Relaxed structures from a DFT study of the aqueous equilibrium C6H5NO2 ⇌ C6H4NO2⁻ + H⁺; ligand, in any protonation state: picolinate

They can include metastable forms and fragments. Learned potentials proposed many of the starting structures.

A dissolved species (6 C, 5 H, 1 N and 2 O atoms, singlet), relaxed in B3LYP-D4 in a continuum of water:
14
pbc="F F F"
N 0.975 -0.4 -0.372
C 1.29 -0.517 0.928
C 0.361 -0.132 1.886
C -0.875 0.367 1.464
C -1.16 0.473 0.099
C -0.203 0.076 -0.826
C -0.363 0.129 -2.348
O 0.627 -0.279 -3.003
O -1.451 0.569 -2.78
H 2.277 -0.916 1.161
H 0.609 -0.224 2.944
H -1.62 0.675 2.201
H -2.115 0.858 -0.257
H 1.649 -0.68 -1.096

A dissolved species with 12 outer waters (6 C, 29 H, 1 N and 14 O atoms, singlet), relaxed in B3LYP-D4 in a continuum of water:
50
pbc="F F F"
N 0.382 1.186 2.763
C 1.063 1.17 3.92
C 0.433 1.529 5.105
C -0.916 1.888 5.063
C -1.599 1.876 3.843
C -0.922 1.522 2.682
C -1.592 1.494 1.314
O -0.831 1.541 0.312
O -2.839 1.424 1.31
H 2.108 0.865 3.86
H 0.995 1.521 6.039
H -1.438 2.173 5.978
H -2.654 2.142 3.78
H 0.924 0.886 1.908
O -0.793 0.007 -1.94
H -0.926 0.606 -1.167
H -0.023 0.4 -2.426
O 1.504 2.568 -0.634
H 1.719 3.482 -0.398
H 0.634 2.367 -0.214
O 1.442 1.161 -3.04
H 1.555 1.748 -2.26
H 2.159 0.491 -2.961
O 0.607 -1.689 -0.271
H -0.003 -1.87 0.487
H 0.071 -1.171 -0.919
O -3.521 -2.433 0.547
H -3.391 -3.042 -0.195
H -3.829 -1.582 0.133
O -1.145 -1.968 1.807
H -2.018 -2.16 1.376
H -0.988 -2.713 2.405
O 2.16 0.281 0.868
H 2.154 1.046 0.257
H 1.655 -0.43 0.402
O 2.609 -2.981 -1.532
H 2.251 -3.662 -2.122
H 1.825 -2.62 -1.045
O 3.431 -0.782 -2.898
H 3.159 -1.599 -2.402
H 4.254 -0.486 -2.48
O 3.586 -1.17 -5.643
H 4.261 -1.845 -5.806
H 3.572 -1.062 -4.663
O -4.323 -0.05 -0.474
H -3.986 0.021 -1.397
H -3.764 0.56 0.062
O -3.264 0.082 -3.054
H -3.428 -0.744 -3.534
H -2.322 0.022 -2.747

A dissolved species with 12 outer waters (6 C, 29 H, 1 N and 14 O atoms, singlet), relaxed in B3LYP-D4 in a continuum of water:
50
pbc="F F F"
N 0.265 -0.107 3.145
C 0.671 0.081 4.411
C -0.264 0.206 5.431
C -1.619 0.122 5.109
C -2.007 -0.086 3.781
C -1.035 -0.197 2.793
C -1.376 -0.413 1.325
O -0.433 -0.261 0.499
O -2.558 -0.717 1.066
H 1.749 0.124 4.569
H 0.074 0.364 6.456
H -2.377 0.217 5.889
H -3.056 -0.161 3.5
H 1.028 -0.205 2.43
O -0.811 -0.033 -2.212
H -1.07 -0.928 -2.549
H -0.764 -0.131 -1.231
O 0.869 4.269 -0.386
H 1.071 3.34 -0.115
H 0.024 4.479 0.04
O 1.568 -2.143 -0.228
H 0.829 -1.523 -0.058
H 2.138 -1.7 -0.904
O -3.565 -2.194 -1.011
H -3.902 -2.988 -0.568
H -3.162 -1.651 -0.29
O 1.613 1.123 -2.667
H 0.744 0.653 -2.601
H 1.375 2.045 -2.928
O 2.649 -0.331 1.722
H 2.475 -1.111 1.157
H 2.505 0.426 1.111
O 1.554 1.639 0.074
H 1.69 1.446 -0.885
H 0.773 1.089 0.305
O 0.356 -4.094 -1.743
H 1.02 -4.406 -2.376
H 0.828 -3.425 -1.186
O -1.619 -2.54 -2.932
H -2.337 -2.519 -2.256
H -0.926 -3.126 -2.547
O -1.855 2.272 -3.236
H -2.564 2.599 -2.663
H -1.567 1.415 -2.83
O 3.267 -0.971 -2.055
H 4.057 -0.676 -1.578
H 2.81 -0.142 -2.328
O 0.563 3.657 -3.11
H 0.64 3.956 -2.175
H -0.338 3.258 -3.165

A dissolved species with 12 outer waters (6 C, 29 H, 1 N and 14 O atoms, singlet), relaxed in B3LYP-D4 in a continuum of water:
50
pbc="F F F"
N -0.442 -0.573 2.678
C -0.306 -1.294 3.801
C -1.4 -1.507 4.632
C -2.629 -0.948 4.276
C -2.734 -0.191 3.104
C -1.613 -0.016 2.301
C -1.636 0.765 0.996
O -0.616 0.639 0.265
O -2.658 1.444 0.759
H 0.692 -1.683 4.006
H -1.282 -2.099 5.539
H -3.506 -1.097 4.909
H -3.678 0.26 2.8
H 0.436 -0.435 2.1
O -2.33 1.102 -3.627
H -1.86 0.391 -3.12
H -1.658 1.472 -4.219
O 1.47 -1.239 -2.929
H 1.74 -1.622 -2.062
H 1.853 -0.329 -2.95
O 2.906 2.012 0.717
H 2.899 2.636 1.458
H 2.185 2.32 0.114
O 1.857 -2.329 -0.404
H 0.926 -2.636 -0.296
H 2.425 -3.129 -0.319
O -0.794 4.622 -1.536
H -1.6 4.04 -1.585
H -0.701 5.003 -2.422
O -0.86 -2.92 -0.275
H -1.231 -2.6 0.562
H -1.071 -2.211 -0.927
O -2.884 2.901 -1.571
H -2.774 2.36 -0.75
H -2.704 2.276 -2.312
O -1.076 -0.765 -2.064
H -0.174 -0.924 -2.448
H -0.909 -0.182 -1.289
O 2.334 1.379 -3.028
H 3.258 1.512 -2.768
H 1.801 1.814 -2.314
O 0.866 2.496 -1.031
H 0.225 1.863 -0.625
H 0.346 3.313 -1.229
O 2.056 -0.485 1.624
H 2.066 -1.114 0.862
H 2.358 0.385 1.271
O 3.558 -4.508 -0.183
H 3.577 -5.037 -0.996
H 3.292 -5.136 0.507

A dissolved species (6 C, 4 H, 1 N and 2 O atoms, charge -1, singlet), relaxed in B3LYP-D4 in a continuum of water:
13
pbc="F F F"
N 0.344 -0.084 -1.312
C -0.785 0.624 -1.414
C -1.56 0.995 -0.31
C -1.129 0.604 0.958
C 0.05 -0.135 1.069
C 0.763 -0.462 -0.094
C 2.062 -1.275 0
O 2.442 -1.606 1.157
O 2.662 -1.557 -1.07
H -1.093 0.914 -2.424
H -2.475 1.573 -0.45
H -1.702 0.869 1.85
H 0.42 -0.459 2.041

A dissolved species with 12 outer waters (6 C, 28 H, 1 N and 14 O atoms, charge -1, singlet), relaxed in B3LYP-D4 in a continuum of water:
49
pbc="F F F"
N -1.093 2.251 0.412
C -1.471 3.522 0.58
C -2.267 3.942 1.65
C -2.688 2.988 2.576
C -2.298 1.659 2.399
C -1.495 1.327 1.302
C -1.037 -0.106 1.087
O -1.479 -0.982 1.884
O -0.235 -0.332 0.142
H -1.122 4.237 -0.171
H -2.546 4.993 1.745
H -3.311 3.272 3.427
H -2.607 0.882 3.098
O 0.302 2.126 -1.958
H -0.179 2.054 -1.082
H -0.215 1.577 -2.595
O 0.255 4.762 -2.717
H 0.242 3.809 -2.452
H -0.666 4.969 -2.931
O -1.265 -3.686 1.367
H -1.342 -2.706 1.464
H -1.156 -3.851 0.402
O 3.532 0.398 0.741
H 3.039 -0.448 0.812
H 3.316 0.706 -0.166
O 1.181 -3.636 2.643
H 0.939 -2.925 3.277
H 0.325 -3.805 2.177
O 0.18 -1.432 4.08
H -0.361 -1.633 4.857
H -0.466 -1.243 3.362
O -1.083 0.478 -3.703
H -0.677 0.454 -4.582
H -0.807 -0.367 -3.267
O 2.47 -1.728 -2.144
H 2.419 -1.957 -1.19
H 2.632 -0.757 -2.139
O -0.283 -1.688 -2.229
H -0.381 -1.232 -1.36
H 0.7 -1.739 -2.333
O 1.962 -1.918 0.603
H 1.11 -1.435 0.483
H 1.785 -2.572 1.319
O -0.952 -4.205 -1.359
H -0.699 -3.323 -1.732
H -0.167 -4.76 -1.482
O 2.765 1.033 -1.897
H 3.329 1.562 -2.48
H 1.866 1.462 -1.922

A dissolved species with 12 outer waters (6 C, 28 H, 1 N and 14 O atoms, charge -1, singlet), relaxed in B3LYP-D4 in a continuum of water:
49
pbc="F F F"
N -2.256 1.986 0.019
C -3.216 2.883 0.256
C -3.413 3.471 1.51
C -2.575 3.093 2.559
C -1.58 2.143 2.317
C -1.45 1.616 1.028
C -0.37 0.601 0.71
O 0.167 -0.018 1.676
O -0.058 0.439 -0.498
H -3.859 3.146 -0.59
H -4.207 4.206 1.652
H -2.693 3.529 3.553
H -0.905 1.818 3.109
O -2.088 -1.885 -2.548
H -2.709 -2.342 -1.962
H -1.2 -2.03 -2.14
O -0.079 -3.638 3.628
H 0.353 -3.377 2.776
H 0.653 -3.788 4.246
O 1.095 2.321 -2.095
H 0.598 2.22 -2.939
H 0.597 1.74 -1.476
O 0.895 -2.686 1.261
H 0.663 -1.737 1.4
H 1.874 -2.675 1.13
O -2.518 0.894 -2.554
H -2.379 -0.079 -2.506
H -2.34 1.235 -1.637
O -1.157 -1.02 3.927
H -0.731 -0.586 3.156
H -0.813 -1.939 3.9
O 0.445 -2.001 -1.444
H 0.514 -2.501 -0.602
H 0.336 -1.067 -1.115
O 3.402 0.916 -1.39
H 3.313 -0.006 -1.72
H 2.625 1.401 -1.752
O -0.641 1.913 -4.241
H -0.369 1.191 -4.827
H -1.339 1.517 -3.652
O 3.108 -1.81 -1.997
H 3.375 -2.243 -2.821
H 2.128 -1.941 -1.921
O 3.607 -2.338 0.743
H 3.564 -2.287 -0.236
H 3.499 -1.395 1.019
O 3 0.315 1.297
H 3.094 0.606 0.358
H 2.037 0.197 1.433

A dissolved species with 12 outer waters (6 C, 28 H, 1 N and 14 O atoms, charge -1, singlet), relaxed in B3LYP-D4 in a continuum of water:
49
pbc="F F F"
N -2.031 1.997 0.514
C -3.063 2.795 0.804
C -3.786 2.698 1.997
C -3.399 1.736 2.93
C -2.308 0.915 2.639
C -1.654 1.072 1.413
C -0.479 0.186 1.042
O 0.197 -0.318 1.979
O -0.247 0.003 -0.184
H -3.325 3.546 0.052
H -4.629 3.366 2.182
H -3.937 1.627 3.875
H -1.97 0.156 3.344
O -2.119 -0.405 -2.121
H -1.528 -0.184 -1.361
H -1.829 0.218 -2.819
O 4.017 -1.15 0.098
H 4.524 -0.584 0.699
H 3.429 -0.532 -0.41
O 2.097 -3.203 3.927
H 2.061 -2.967 2.965
H 1.712 -4.091 3.981
O -0.398 -2.473 -2.94
H -1.078 -1.83 -2.632
H -0.035 -2.881 -2.119
O 1.859 -2.348 1.336
H 2.68 -1.955 0.952
H 1.266 -1.571 1.525
O 2.209 0.328 -1.273
H 2.254 1.315 -1.247
H 1.351 0.122 -0.823
O -0.767 1.313 -3.891
H 0.022 0.709 -3.947
H -0.948 1.613 -4.794
O 1.293 -0.446 -3.779
H 0.754 -1.233 -3.52
H 1.706 -0.156 -2.931
O 0.249 -1.165 4.637
H 0.13 -0.776 3.745
H 0.882 -1.9 4.482
O 2.02 3.067 -1.129
H 2.443 3.567 -1.844
H 1.045 3.095 -1.334
O -0.632 3.014 -1.674
H -1.107 2.55 -0.932
H -0.71 2.427 -2.457
O 0.673 -3.734 -0.708
H 0.019 -4.309 -0.283
H 1.086 -3.224 0.036
